Relaxed structures from a DFT study of these cases:
- bis(ethylcyclopentadienyl)ruthenium adsorbed on a full inhibitor layer of bis(dimethylamino)dimethylsilane (bound by SiMe2(NMe2)2 → SiC6H17N2* + ½ H2; 0.7 per nm²) on bare Co(0001)
- the reaction Ru(EtCp)2 → C14H17Ru* + H* (by C-H scission; Ru(EtCp)2 = bis(ethylcyclopentadienyl)ruthenium) at a full inhibitor layer of bis(dimethylamino)dimethylsilane (bound by SiMe2(NMe2)2 → SiC6H17N2* + ½ H2; 0.7 per nm²) on bare Co(0001)
- the reaction Ru(EtCp)2 → Ru(EtCp)* + EtCp* (Ru(EtCp)2 = bis(ethylcyclopentadienyl)ruthenium) at a full inhibitor layer of bis(dimethylamino)dimethylsilane (bound by SiMe2(NMe2)2 → SiC6H17N2* + ½ H2; 0.7 per nm²) on bare Co(0001)
- the reaction [C6H17N2Si]* + Ru(EtCp)2 → EtCp* + [C6H17N2Si]Ru(EtCp)* (Ru(EtCp)2 = bis(ethylcyclopentadienyl)ruthenium) at a full inhibitor layer of bis(dimethylamino)dimethylsilane (bound by SiMe2(NMe2)2 → SiC6H17N2* + ½ H2; 0.7 per nm²) on bare Co(0001)

They can include metastable forms and reference structures, such as a clean host or a free molecule. Learned potentials proposed many of the starting structures, and made any amorphous part.

A slab (C20Co112H35N2RuSi, net moment 200.6 μB), relaxed in r2SCAN+rVV10 with the first 56 atoms held:
171
Lattice="13.0347 0 0 -6.5174 11.2884 0 0 0 27.5" pbc="T T F"
Co 3.724 0.537 6
Co 10.242 0.537 6
Co -0.466 1.344 6
Co 6.052 1.344 6
Co 1.862 2.15 6
Co 8.38 2.15 6
Co 4.19 2.957 6
Co 10.707 2.957 6
Co 0 3.763 6
Co 6.517 3.763 6
Co 2.328 4.569 6
Co 8.845 4.569 6
Co -1.862 5.375 6
Co 4.655 5.375 6
Co 0.465 6.182 6
Co 6.983 6.182 6
Co -3.724 6.988 6
Co 2.793 6.988 6
Co -1.397 7.794 6
Co 5.121 7.794 6
Co 0.931 8.601 6
Co 7.448 8.601 6
Co -3.259 9.407 6
Co 3.259 9.407 6
Co -0.931 10.213 6
Co 5.586 10.213 6
Co -5.121 11.02 6
Co 1.397 11.02 6
Co 5.121 0.269 8.001
Co 11.638 0.269 8.001
Co 0.931 1.075 8.001
Co 7.448 1.075 8.001
Co 3.259 1.881 8.001
Co 9.776 1.881 8.001
Co -0.931 2.688 8.001
Co 5.586 2.688 8.001
Co 1.397 3.494 8.001
Co 7.914 3.494 8.001
Co 3.724 4.3 8.001
Co 10.242 4.3 8.001
Co -0.465 5.107 8.001
Co 6.052 5.107 8.001
Co 1.862 5.913 8.001
Co 8.38 5.913 8.001
Co -2.328 6.719 8.001
Co 4.19 6.719 8.001
Co 0 7.526 8.001
Co 6.517 7.526 8.001
Co -4.19 8.332 8.001
Co 2.328 8.332 8.001
Co -1.862 9.138 8.001
Co 4.655 9.138 8.001
Co 0.466 9.945 8.001
Co 6.983 9.945 8.001
Co -3.724 10.751 8.001
Co 2.793 10.751 8.001
Co 3.744 0.548 10.05
Co 6.512 3.769 10.043
Co 8.842 4.58 10.023
Co 6.974 6.19 10.05
Co 3.269 9.418 10.049
Co -5.099 11.021 10.021
Co 1.406 11.026 10.047
Co 10.271 0.568 10.134
Co -0.472 1.333 10.087
Co 6.061 1.354 10.053
Co 8.409 2.146 10.079
Co 1.867 2.172 10.059
Co 10.703 2.948 10.074
Co 4.197 2.969 10.058
Co 0.003 3.764 10.07
Co 2.32 4.569 10.084
Co -1.844 5.401 10.06
Co 4.649 5.385 10.058
Co 0.469 6.179 10.069
Co -3.712 6.992 10.076
Co 2.798 6.994 10.059
Co -1.393 7.819 10.104
Co 5.126 7.806 10.053
Co 0.941 8.61 10.055
Co 7.474 8.595 10.051
Co -3.233 9.4 10.099
Co -0.927 10.213 10.071
Co 5.583 10.243 10.075
Co 0.98 1.059 11.924
Co 7.877 3.513 11.934
Co 10.213 4.347 11.904
Co 8.338 5.906 11.944
Co 7.002 9.925 11.921
Co -3.704 10.786 11.945
Co 5.139 0.28 12.009
Co 7.453 1.083 11.966
Co 3.286 1.896 11.974
Co -0.927 2.702 11.989
Co 5.589 2.693 11.983
Co 3.714 4.303 11.993
Co -0.474 5.086 12.036
Co 6.031 5.116 11.98
Co 1.881 5.924 11.995
Co -2.321 6.737 12.039
Co 4.191 6.717 11.99
Co 0.056 7.514 11.967
Co 6.507 7.536 11.975
Co -4.175 8.317 12.042
Co 2.34 8.347 11.977
Co 4.661 9.138 11.975
Co 0.489 9.953 12.002
Co 2.808 10.761 11.962
Co 1.394 3.477 12.076
Co 11.694 0.27 12.196
Co 9.761 1.939 12.169
Co -1.852 9.138 12.183
H -0.828 10.301 13.036
C -2.65 8.119 13.714
C -0.412 3.384 13.841
H -0.74 4.372 14.212
H -4.564 9.222 14.225
H 1.04 1.121 14.31
N 9.787 2.317 14.326
H 0.605 3.248 14.252
H 8.376 3.895 14.334
H 10.058 4.439 14.264
H -1.037 6.652 14.348
N 12.042 0.443 14.38
H -5.701 10.665 14.433
C -2.013 7.077 14.537
C -3.865 8.438 14.475
H 8.908 0.406 14.617
Si 11.528 2.127 14.711
C 9.388 3.691 14.702
H 1.131 9.645 14.705
H 3.817 10.5 14.704
C 0.429 0.337 14.773
H 7.817 1.766 14.781
H 5.364 9.699 14.865
H 5.614 0.078 14.975
C 8.83 1.416 15.004
H 6.416 7.13 14.995
C 4.828 10.628 15.079
H 0.839 7.256 15.4
H 2.524 7.758 15.473
C -3.984 7.617 15.638
C -2.828 6.782 15.677
H 9.387 3.818 15.793
H 7.061 5.709 15.802
Ru -2.177 8.852 15.763
C 1.116 9.371 15.769
C -1.088 10.756 15.849
H 0.549 0.391 15.864
C 1.539 7.916 15.916
C 6.737 6.74 15.966
H 8.968 1.415 16.094
H 4.81 10.781 16.167
C -0.23 9.712 16.327
H 1.86 10.012 16.26
H -2.598 6.064 16.452
H 3.462 0.239 16.579
C -1.338 2.395 16.567
H 5.871 6.723 16.63
C 7.869 7.589 16.551
H 7.513 8.612 16.71
C -2.236 10.832 16.689
H -1.632 3.414 16.829
H -0.296 2.286 16.877
H 1.585 7.612 16.965
H 11.097 1.711 17.173
H 8.168 7.202 17.53
C -0.867 9.143 17.476
C -2.104 9.829 17.697
H -0.484 8.329 18.073
H -2.809 9.624 18.489

A slab (C20Co112H35N2RuSi, net moment 200.6 μB), relaxed in r2SCAN+rVV10 with the first 56 atoms held:
171
Lattice="13.0347 0 0 -6.5174 11.2884 0 0 0 27.5" pbc="T T F"
Co 3.724 0.537 6
Co 10.242 0.537 6
Co -0.466 1.344 6
Co 6.052 1.344 6
Co 1.862 2.15 6
Co 8.38 2.15 6
Co 4.19 2.957 6
Co 10.707 2.957 6
Co 0 3.763 6
Co 6.517 3.763 6
Co 2.328 4.569 6
Co 8.845 4.569 6
Co -1.862 5.375 6
Co 4.655 5.375 6
Co 0.465 6.182 6
Co 6.983 6.182 6
Co -3.724 6.988 6
Co 2.793 6.988 6
Co -1.397 7.794 6
Co 5.121 7.794 6
Co 0.931 8.601 6
Co 7.448 8.601 6
Co -3.259 9.407 6
Co 3.259 9.407 6
Co -0.931 10.213 6
Co 5.586 10.213 6
Co -5.121 11.02 6
Co 1.397 11.02 6
Co 5.121 0.269 8.001
Co 11.638 0.269 8.001
Co 0.931 1.075 8.001
Co 7.448 1.075 8.001
Co 3.259 1.881 8.001
Co 9.776 1.881 8.001
Co -0.931 2.688 8.001
Co 5.586 2.688 8.001
Co 1.397 3.494 8.001
Co 7.914 3.494 8.001
Co 3.724 4.3 8.001
Co 10.242 4.3 8.001
Co -0.465 5.107 8.001
Co 6.052 5.107 8.001
Co 1.862 5.913 8.001
Co 8.38 5.913 8.001
Co -2.328 6.719 8.001
Co 4.19 6.719 8.001
Co 0 7.526 8.001
Co 6.517 7.526 8.001
Co -4.19 8.332 8.001
Co 2.328 8.332 8.001
Co -1.862 9.138 8.001
Co 4.655 9.138 8.001
Co 0.466 9.945 8.001
Co 6.983 9.945 8.001
Co -3.724 10.751 8.001
Co 2.793 10.751 8.001
Co 3.736 0.547 10.038
Co 6.061 1.354 10.047
Co 6.512 3.769 10.044
Co 8.842 4.579 10.022
Co 6.973 6.191 10.049
Co 0.943 8.603 10.048
Co 7.471 8.597 10.048
Co -5.102 11.021 10.02
Co 10.268 0.568 10.135
Co -0.472 1.333 10.084
Co 8.412 2.147 10.079
Co 1.867 2.173 10.06
Co 10.701 2.947 10.077
Co 4.198 2.967 10.06
Co 0.007 3.765 10.065
Co 2.322 4.573 10.081
Co -1.842 5.396 10.058
Co 4.65 5.386 10.056
Co 0.47 6.18 10.074
Co -3.711 6.989 10.061
Co 2.8 7 10.069
Co -1.387 7.819 10.103
Co 5.126 7.807 10.052
Co -3.23 9.4 10.089
Co 3.265 9.415 10.062
Co -0.924 10.207 10.089
Co 5.58 10.245 10.074
Co 1.403 11.021 10.051
Co 0.985 1.056 11.922
Co 7.88 3.512 11.935
Co 10.214 4.352 11.904
Co 8.338 5.904 11.941
Co 7.005 9.929 11.92
Co -3.694 10.786 11.941
Co 5.142 0.274 11.967
Co 7.452 1.075 11.964
Co 3.286 1.901 11.976
Co -0.92 2.704 11.979
Co 5.594 2.696 11.987
Co 3.72 4.303 11.992
Co -0.468 5.094 12.032
Co 6.034 5.115 11.982
Co 1.889 5.912 11.99
Co -2.319 6.735 12.02
Co 4.191 6.722 11.988
Co 0.051 7.513 11.996
Co 6.503 7.536 11.975
Co -4.186 8.306 12.015
Co 2.351 8.348 12.028
Co 4.662 9.142 11.975
Co 0.483 9.959 12.008
Co 2.823 10.782 11.972
Co 1.396 3.474 12.078
Co 11.696 0.277 12.198
Co 9.76 1.954 12.188
Co -1.871 9.148 12.181
H 0.946 8.595 13.025
C -2.63 8.085 13.69
C -0.35 3.405 13.809
H 0.671 3.253 14.208
H -0.656 4.4 14.183
H 10.17 4.527 14.246
H -4.614 9.073 14.181
H 1.07 1.086 14.312
H 6.077 0.052 14.421
N 12.054 0.47 14.379
N 9.841 2.409 14.353
H 8.478 4.029 14.384
H -0.868 6.825 14.366
H -5.718 10.637 14.435
C -3.81 8.418 14.492
C -1.848 7.223 14.59
H 8.902 0.533 14.691
Si 11.583 2.169 14.703
C 9.495 3.802 14.719
H 3.79 10.588 14.696
C 0.437 0.32 14.775
H 7.863 1.933 14.855
H 5.307 9.736 14.882
H 1.482 9.651 15.002
C 8.866 1.551 15.063
C 4.8 10.685 15.082
H 6.692 6.903 15.395
C -0.844 10.975 15.359
H 3.687 0.703 15.456
Ru -2.084 9.153 15.551
H 9.541 3.948 15.807
C -2.55 7.034 15.818
C -3.775 7.764 15.757
C 4.401 0.027 15.904
H 0.556 0.372 15.866
H 0.769 7.424 15.856
H 9.026 1.563 16.15
C 1.204 9.529 16.054
C -0.185 10.055 16.234
H 4.775 10.851 16.168
H 2.44 7.771 16.303
H 7.509 5.724 16.415
C 7.087 6.731 16.4
C 1.404 8.075 16.459
C -1.235 2.443 16.554
H 1.89 10.165 16.632
H -2.205 6.456 16.664
H -0.189 2.316 16.839
H -1.506 3.467 16.819
C 8.149 7.775 16.755
H 7.694 8.771 16.769
H 6.254 6.759 17.105
C -2.254 10.615 17.141
H 11.202 1.771 17.176
C -1.068 9.837 17.342
H 1.158 7.91 17.511
H 8.546 7.592 17.758
H -3.102 10.66 17.809
H -0.872 9.197 18.189

A slab (C6Co112H17N2Si, net moment 200.2 μB), relaxed in r2SCAN+rVV10 with the first 56 atoms held:
138
Lattice="13.0347 0 0 -6.5174 11.2884 0 0 0 25" pbc="T T F"
Co 3.724 0.537 6
Co 10.242 0.537 6
Co -0.466 1.344 6
Co 6.052 1.344 6
Co 1.862 2.15 6
Co 8.38 2.15 6
Co 4.19 2.957 6
Co 10.707 2.957 6
Co 0 3.763 6
Co 6.517 3.763 6
Co 2.328 4.569 6
Co 8.845 4.569 6
Co -1.862 5.375 6
Co 4.655 5.375 6
Co 0.465 6.182 6
Co 6.983 6.182 6
Co -3.724 6.988 6
Co 2.793 6.988 6
Co -1.397 7.794 6
Co 5.121 7.794 6
Co 0.931 8.601 6
Co 7.448 8.601 6
Co -3.259 9.407 6
Co 3.259 9.407 6
Co -0.931 10.213 6
Co 5.586 10.213 6
Co -5.121 11.02 6
Co 1.397 11.02 6
Co 5.121 0.269 8.001
Co 11.638 0.269 8.001
Co 0.931 1.075 8.001
Co 7.448 1.075 8.001
Co 3.259 1.881 8.001
Co 9.776 1.881 8.001
Co -0.931 2.688 8.001
Co 5.586 2.688 8.001
Co 1.397 3.494 8.001
Co 7.914 3.494 8.001
Co 3.724 4.3 8.001
Co 10.242 4.3 8.001
Co -0.465 5.107 8.001
Co 6.052 5.107 8.001
Co 1.862 5.913 8.001
Co 8.38 5.913 8.001
Co -2.328 6.719 8.001
Co 4.19 6.719 8.001
Co 0 7.526 8.001
Co 6.517 7.526 8.001
Co -4.19 8.332 8.001
Co 2.328 8.332 8.001
Co -1.862 9.138 8.001
Co 4.655 9.138 8.001
Co 0.466 9.945 8.001
Co 6.983 9.945 8.001
Co -3.724 10.751 8.001
Co 2.793 10.751 8.001
Co 3.739 0.548 10.05
Co 6.516 3.772 10.046
Co 8.844 4.586 10.03
Co 7.457 8.6 10.045
Co -5.101 11.02 10.029
Co 10.269 0.568 10.139
Co -0.471 1.333 10.083
Co 6.064 1.357 10.055
Co 1.869 2.172 10.06
Co 8.412 2.151 10.085
Co 10.7 2.949 10.083
Co 4.199 2.968 10.061
Co 0.006 3.767 10.074
Co 2.322 4.571 10.085
Co -1.838 5.384 10.056
Co 4.652 5.385 10.06
Co 0.468 6.178 10.084
Co 6.979 6.192 10.059
Co -3.713 6.995 10.05
Co 2.796 6.994 10.062
Co -1.382 7.808 10.06
Co 5.126 7.805 10.057
Co 0.941 8.605 10.06
Co -3.242 9.408 10.057
Co 3.267 9.417 10.054
Co -0.919 10.222 10.063
Co 5.583 10.243 10.084
Co 1.408 11.029 10.05
Co 0.987 1.049 11.922
Co 7.883 3.52 11.941
Co 10.212 4.353 11.921
Co 7.014 9.919 11.942
Co 5.135 0.273 11.986
Co 7.449 1.078 11.975
Co 3.283 1.89 11.977
Co -0.922 2.696 11.98
Co 5.591 2.696 11.988
Co 3.714 4.304 11.992
Co 6.042 5.12 11.985
Co 1.874 5.926 11.997
Co 8.367 5.94 11.961
Co -2.317 6.745 11.973
Co 4.191 6.72 11.989
Co 0.011 7.521 11.991
Co 6.514 7.537 11.99
Co -4.173 8.333 11.983
Co 2.33 8.342 11.983
Co -1.844 9.143 11.987
Co 4.657 9.138 11.975
Co 0.478 9.952 11.981
Co -3.69 10.747 11.959
Co 2.807 10.765 11.974
Co 1.391 3.475 12.075
Co -0.481 5.1 12.069
Co 11.7 0.265 12.191
Co 9.764 1.945 12.191
C -0.333 3.368 13.81
H 0.689 3.207 14.204
H -0.634 4.359 14.202
N 12.078 0.417 14.345
H 1.102 1.018 14.274
N 9.863 2.352 14.345
H 10.187 4.471 14.257
H 8.496 3.969 14.394
H -5.689 10.563 14.403
C 0.466 0.252 14.735
H 8.93 0.468 14.689
Si 11.608 2.114 14.698
C 9.514 3.743 14.726
H 3.816 10.529 14.668
H 5.337 9.681 14.848
H 7.886 1.864 14.85
C 4.827 10.627 15.049
C 8.891 1.487 15.058
H 0.585 0.312 15.824
H 9.559 3.878 15.814
H 9.055 1.504 16.143
H 4.808 10.792 16.134
C -1.206 2.371 16.547
H -0.158 2.241 16.826
H -1.474 3.393 16.822
H 11.234 1.694 17.163

A slab (C6Co112H17N2Si, net moment 200 μB), relaxed in r2SCAN+rVV10 with the first 56 atoms held:
138
Lattice="13.0347 0 0 -6.5174 11.2884 0 0 0 25" pbc="T T F"
Co 3.724 0.537 6
Co 10.242 0.537 6
Co -0.466 1.344 6
Co 6.052 1.344 6
Co 1.862 2.15 6
Co 8.38 2.15 6
Co 4.19 2.957 6
Co 10.707 2.957 6
Co 0 3.763 6
Co 6.517 3.763 6
Co 2.328 4.569 6
Co 8.845 4.569 6
Co -1.862 5.375 6
Co 4.655 5.375 6
Co 0.465 6.182 6
Co 6.983 6.182 6
Co -3.724 6.988 6
Co 2.793 6.988 6
Co -1.397 7.794 6
Co 5.121 7.794 6
Co 0.931 8.601 6
Co 7.448 8.601 6
Co -3.259 9.407 6
Co 3.259 9.407 6
Co -0.931 10.213 6
Co 5.586 10.213 6
Co -5.121 11.02 6
Co 1.397 11.02 6
Co 5.121 0.269 8.001
Co 11.638 0.269 8.001
Co 0.931 1.075 8.001
Co 7.448 1.075 8.001
Co 3.259 1.881 8.001
Co 9.776 1.881 8.001
Co -0.931 2.688 8.001
Co 5.586 2.688 8.001
Co 1.397 3.494 8.001
Co 7.914 3.494 8.001
Co 3.724 4.3 8.001
Co 10.242 4.3 8.001
Co -0.465 5.107 8.001
Co 6.052 5.107 8.001
Co 1.862 5.913 8.001
Co 8.38 5.913 8.001
Co -2.328 6.719 8.001
Co 4.19 6.719 8.001
Co 0 7.526 8.001
Co 6.517 7.526 8.001
Co -4.19 8.332 8.001
Co 2.328 8.332 8.001
Co -1.862 9.138 8.001
Co 4.655 9.138 8.001
Co 0.466 9.945 8.001
Co 6.983 9.945 8.001
Co -3.724 10.751 8.001
Co 2.793 10.751 8.001
Co 3.733 0.545 10.061
Co 10.255 0.545 10.068
Co -0.46 1.356 10.093
Co 6.057 1.353 10.061
Co 1.867 2.153 10.064
Co 8.39 2.157 10.057
Co 4.197 2.967 10.06
Co 10.726 2.963 10.092
Co 0.001 3.757 10.076
Co 6.525 3.771 10.061
Co 2.332 4.576 10.059
Co 8.857 4.574 10.064
Co -1.857 5.379 10.062
Co 4.663 5.385 10.063
Co 0.474 6.188 10.056
Co 6.99 6.188 10.061
Co -3.718 6.995 10.059
Co 2.801 6.996 10.064
Co -1.388 7.803 10.058
Co 5.129 7.802 10.061
Co 0.939 8.609 10.062
Co 7.456 8.608 10.056
Co -3.252 9.414 10.059
Co 3.264 9.413 10.062
Co -0.923 10.221 10.062
Co 5.59 10.227 10.067
Co -5.115 11.033 10.064
Co 1.403 11.028 10.058
Co 5.125 0.272 11.988
Co 11.627 0.257 12.033
Co 0.963 1.077 12.027
Co 7.443 1.074 11.978
Co 3.271 1.887 11.982
Co 9.75 1.892 11.982
Co 5.589 2.693 11.987
Co 1.417 3.522 11.977
Co 7.912 3.504 11.98
Co 3.735 4.307 11.986
Co 10.249 4.318 12.007
Co -0.457 5.111 11.969
Co 6.054 5.113 11.989
Co 1.866 5.925 11.986
Co 8.376 5.924 11.979
Co -2.318 6.736 11.977
Co 4.192 6.723 11.99
Co 0.007 7.534 11.984
Co 6.516 7.527 11.987
Co -4.178 8.335 11.985
Co 2.331 8.336 11.989
Co -1.855 9.144 11.987
Co 4.657 9.14 11.982
Co 0.468 9.947 11.988
Co 6.998 9.922 11.966
Co 2.791 10.747 11.98
Co -3.715 10.755 11.981
Co -0.916 2.684 12.098
C -0.442 1.365 13.641
H 11.972 0.446 13.88
H 0.619 1.019 13.86
H 10.018 4.563 14.089
H 9.103 2.221 14.313
H 0.527 4.436 14.728
C 10.453 4.419 15.118
Si -0.737 2.325 15.248
H -1.689 5.039 15.179
C 9.555 2.209 15.331
N 10.732 3.043 15.393
H 1.554 3.179 15.404
H -6.184 10.891 15.411
C 0.563 3.638 15.474
H 9.797 1.175 15.582
H 9.688 4.817 15.797
H 8.78 2.571 16.017
C -6.445 11.172 16.431
N 12.329 1.107 16.469
H 0.481 4.092 16.466
H 6.016 10.343 16.862
H -5.511 11.259 17.005
C 11.925 1.44 17.824
H 11.337 2.358 17.832
H 11.308 0.639 18.25
H -0.244 1.578 18.488

A slab (C6Co112H17N2Si, net moment 200.2 μB), relaxed in r2SCAN+rVV10 with the first 56 atoms held:
138
Lattice="13.0347 0 0 -6.5174 11.2884 0 0 0 25" pbc="T T F"
Co 3.724 0.537 6
Co 10.242 0.537 6
Co -0.466 1.344 6
Co 6.052 1.344 6
Co 1.862 2.15 6
Co 8.38 2.15 6
Co 4.19 2.957 6
Co 10.707 2.957 6
Co 0 3.763 6
Co 6.517 3.763 6
Co 2.328 4.569 6
Co 8.845 4.569 6
Co -1.862 5.375 6
Co 4.655 5.375 6
Co 0.465 6.182 6
Co 6.983 6.182 6
Co -3.724 6.988 6
Co 2.793 6.988 6
Co -1.397 7.794 6
Co 5.121 7.794 6
Co 0.931 8.601 6
Co 7.448 8.601 6
Co -3.259 9.407 6
Co 3.259 9.407 6
Co -0.931 10.213 6
Co 5.586 10.213 6
Co -5.121 11.02 6
Co 1.397 11.02 6
Co 5.121 0.269 8.001
Co 11.638 0.269 8.001
Co 0.931 1.075 8.001
Co 7.448 1.075 8.001
Co 3.259 1.881 8.001
Co 9.776 1.881 8.001
Co -0.931 2.688 8.001
Co 5.586 2.688 8.001
Co 1.397 3.494 8.001
Co 7.914 3.494 8.001
Co 3.724 4.3 8.001
Co 10.242 4.3 8.001
Co -0.465 5.107 8.001
Co 6.052 5.107 8.001
Co 1.862 5.913 8.001
Co 8.38 5.913 8.001
Co -2.328 6.719 8.001
Co 4.19 6.719 8.001
Co 0 7.526 8.001
Co 6.517 7.526 8.001
Co -4.19 8.332 8.001
Co 2.328 8.332 8.001
Co -1.862 9.138 8.001
Co 4.655 9.138 8.001
Co 0.466 9.945 8.001
Co 6.983 9.945 8.001
Co -3.724 10.751 8.001
Co 2.793 10.751 8.001
Co 8.381 2.152 10.038
Co 0.01 3.765 10.045
Co 0.473 6.19 10.049
Co 3.731 0.543 10.062
Co 10.261 0.54 10.054
Co -0.461 1.349 10.076
Co 6.052 1.351 10.059
Co 1.865 2.147 10.072
Co 4.196 2.965 10.06
Co 10.711 2.991 10.098
Co 6.526 3.773 10.055
Co 2.341 4.578 10.051
Co 8.879 4.571 10.092
Co -1.872 5.366 10.093
Co 4.669 5.385 10.066
Co 6.996 6.186 10.057
Co -3.717 7 10.056
Co 2.807 6.998 10.06
Co -1.388 7.798 10.053
Co 5.133 7.803 10.062
Co 0.939 8.607 10.064
Co 7.456 8.611 10.06
Co -3.253 9.416 10.061
Co 3.267 9.41 10.06
Co -0.925 10.219 10.063
Co 5.593 10.228 10.078
Co -5.12 11.036 10.081
Co 1.403 11.022 10.056
Co 9.738 1.864 11.931
Co 5.12 0.268 11.989
Co 11.622 0.278 12.047
Co 7.437 1.067 11.968
Co 3.269 1.884 11.985
Co -0.904 2.692 11.999
Co 5.586 2.69 11.985
Co 1.428 3.521 11.955
Co 7.908 3.499 11.965
Co 3.74 4.307 11.986
Co -0.444 5.115 11.957
Co 6.067 5.113 11.991
Co 1.879 5.931 11.973
Co 8.392 5.907 11.978
Co -2.321 6.72 11.979
Co 4.2 6.725 11.99
Co 0.004 7.528 11.983
Co 6.521 7.526 11.988
Co -4.179 8.332 11.985
Co 2.332 8.337 11.989
Co -1.858 9.138 11.985
Co 4.662 9.146 11.987
Co 0.465 9.944 11.99
Co 6.994 9.929 11.985
Co 2.789 10.74 11.976
Co -3.726 10.757 11.988
Co 0.943 1.094 12.066
Co 10.282 4.258 12.26
C -0.614 1.578 13.698
H 11.77 0.709 13.965
H 0.394 1.297 14.087
H 9.346 2.01 14.414
H 8.338 3.47 14.449
N 10.425 3.853 14.384
H 0.204 5.092 14.387
C 9.271 3.028 14.815
H 1.25 3.748 14.814
H 9.347 5.616 14.819
H -1.935 5.834 14.774
Si -1.069 2.977 14.877
C 0.297 4.231 15.056
C -2.732 5.158 15.084
H 11.145 0.337 15.736
H 9.224 2.965 15.909
H 0.379 4.619 16.074
H -2.701 5.025 16.173
N 11.701 2.258 16.428
C 11.165 0.927 16.651
H 10.138 0.967 17.043
H 11.776 0.385 17.383
H -0.926 4.013 17.53
C -1.34 3.016 17.667
H 10.676 3.126 18.068
H -0.742 2.505 18.432

A slab (C20Co112H35N2RuSi, net moment 199.9 μB), relaxed in r2SCAN+rVV10 with the first 56 atoms held:
171
Lattice="13.0347 0 0 -6.5174 11.2884 0 0 0 27.5" pbc="T T F"
Co 3.724 0.537 6
Co 10.242 0.537 6
Co -0.466 1.344 6
Co 6.052 1.344 6
Co 1.862 2.15 6
Co 8.38 2.15 6
Co 4.19 2.957 6
Co 10.707 2.957 6
Co 0 3.763 6
Co 6.517 3.763 6
Co 2.328 4.569 6
Co 8.845 4.569 6
Co -1.862 5.375 6
Co 4.655 5.375 6
Co 0.465 6.182 6
Co 6.983 6.182 6
Co -3.724 6.988 6
Co 2.793 6.988 6
Co -1.397 7.794 6
Co 5.121 7.794 6
Co 0.931 8.601 6
Co 7.448 8.601 6
Co -3.259 9.407 6
Co 3.259 9.407 6
Co -0.931 10.213 6
Co 5.586 10.213 6
Co -5.121 11.02 6
Co 1.397 11.02 6
Co 5.121 0.269 8.001
Co 11.638 0.269 8.001
Co 0.931 1.075 8.001
Co 7.448 1.075 8.001
Co 3.259 1.881 8.001
Co 9.776 1.881 8.001
Co -0.931 2.688 8.001
Co 5.586 2.688 8.001
Co 1.397 3.494 8.001
Co 7.914 3.494 8.001
Co 3.724 4.3 8.001
Co 10.242 4.3 8.001
Co -0.465 5.107 8.001
Co 6.052 5.107 8.001
Co 1.862 5.913 8.001
Co 8.38 5.913 8.001
Co -2.328 6.719 8.001
Co 4.19 6.719 8.001
Co 0 7.526 8.001
Co 6.517 7.526 8.001
Co -4.19 8.332 8.001
Co 2.328 8.332 8.001
Co -1.862 9.138 8.001
Co 4.655 9.138 8.001
Co 0.466 9.945 8.001
Co 6.983 9.945 8.001
Co -3.724 10.751 8.001
Co 2.793 10.751 8.001
Co 4.194 2.971 10.047
Co 0.474 6.179 10.044
Co -3.252 9.412 10.05
Co 3.747 0.543 10.062
Co 10.249 0.528 10.077
Co -0.457 1.361 10.093
Co 6.066 1.354 10.077
Co 8.374 2.143 10.068
Co 1.872 2.154 10.059
Co 10.722 2.947 10.089
Co -0.004 3.752 10.078
Co 6.522 3.779 10.05
Co 2.331 4.579 10.051
Co 8.856 4.572 10.051
Co -1.856 5.374 10.056
Co 4.662 5.39 10.062
Co 6.993 6.191 10.064
Co -3.72 6.99 10.059
Co 2.798 7.004 10.063
Co -1.393 7.794 10.051
Co 5.13 7.801 10.052
Co 0.932 8.614 10.069
Co 7.455 8.607 10.054
Co 3.261 9.418 10.059
Co -0.912 10.219 10.079
Co 5.598 10.233 10.061
Co -5.11 11.036 10.062
Co 1.393 11.032 10.139
Co 5.144 0.283 12.011
Co 11.654 0.271 12.024
Co 0.975 1.081 12.023
Co 3.279 1.891 11.971
Co 9.749 1.88 11.978
Co 5.573 2.741 11.963
Co 1.419 3.526 11.962
Co 7.917 3.533 11.968
Co 3.731 4.325 11.979
Co 10.248 4.292 11.983
Co -0.473 5.098 11.974
Co 6.058 5.124 11.993
Co 1.864 5.931 11.976
Co 8.384 5.924 11.992
Co -2.33 6.707 11.979
Co 4.192 6.735 11.99
Co -0.011 7.489 11.959
Co 6.521 7.524 11.992
Co -4.187 8.327 11.979
Co 2.335 8.346 11.997
Co -1.875 9.123 11.968
Co 4.688 9.141 11.956
Co 7.005 9.922 11.968
Co -3.712 10.756 11.967
Co 7.413 1.145 12.114
Co -0.91 2.684 12.13
Co 0.441 9.888 12.1
Co 2.819 10.748 12.074
C -0.335 1.438 13.747
H 0.686 0.947 13.85
C 1.791 9.989 13.906
C 2.498 11.272 14.005
C 6.707 0.389 14.106
H 12.013 0.618 14.071
C 7.991 1.019 14.121
C 0.353 10.221 14.095
H -2.412 9.287 14.197
H 1.328 4.405 14.328
H 2.235 9.062 14.268
H 9.974 0.064 14.508
H 5.804 0.877 14.459
H 8.168 2.014 14.505
H -0.195 8.272 14.776
H 4.45 9.407 14.867
H 2.256 3.106 15.046
H -2.624 5.198 15.024
C -0.403 9.315 15.045
H -0.881 5.394 15.073
H 4.472 6.955 15.131
C -1.902 9.533 15.14
Si -0.162 2.609 15.17
C 1.341 3.695 15.163
H -2.151 10.571 15.375
C -1.724 4.94 15.597
H 10.226 1.787 15.686
N -1.547 3.501 15.673
H -5.885 11.006 15.669
H 5.838 8.928 15.813
C 4.746 8.987 15.836
H -2.338 8.892 15.911
H 3.066 7.613 15.974
C 4.158 7.579 15.971
H 0.031 9.469 16.047
H 1.957 0.824 16.093
H 9.453 3.286 16.143
H 1.415 4.279 16.085
C 10.41 2.764 16.231
C 0.992 0.417 16.422
H 2.21 10.454 16.408
N 0.007 1.498 16.642
H -1.797 5.392 16.596
H 4.482 7.106 16.9
C 4.315 9.879 16.953
Ru 11.05 0.714 17.146
C 3.012 10.485 17.13
H 10.497 2.568 17.37
H -5.364 11.164 17.355
H 1.467 2.611 17.725
C 0.431 2.268 17.833
H -0.21 3.142 17.962
C 5.069 10.195 18.131
H 6.085 9.88 18.319
C 2.98 11.163 18.375
H 0.364 1.64 18.724
H 8.667 0.437 18.773
C 4.265 10.995 19.002
H 11.079 0.099 19.963
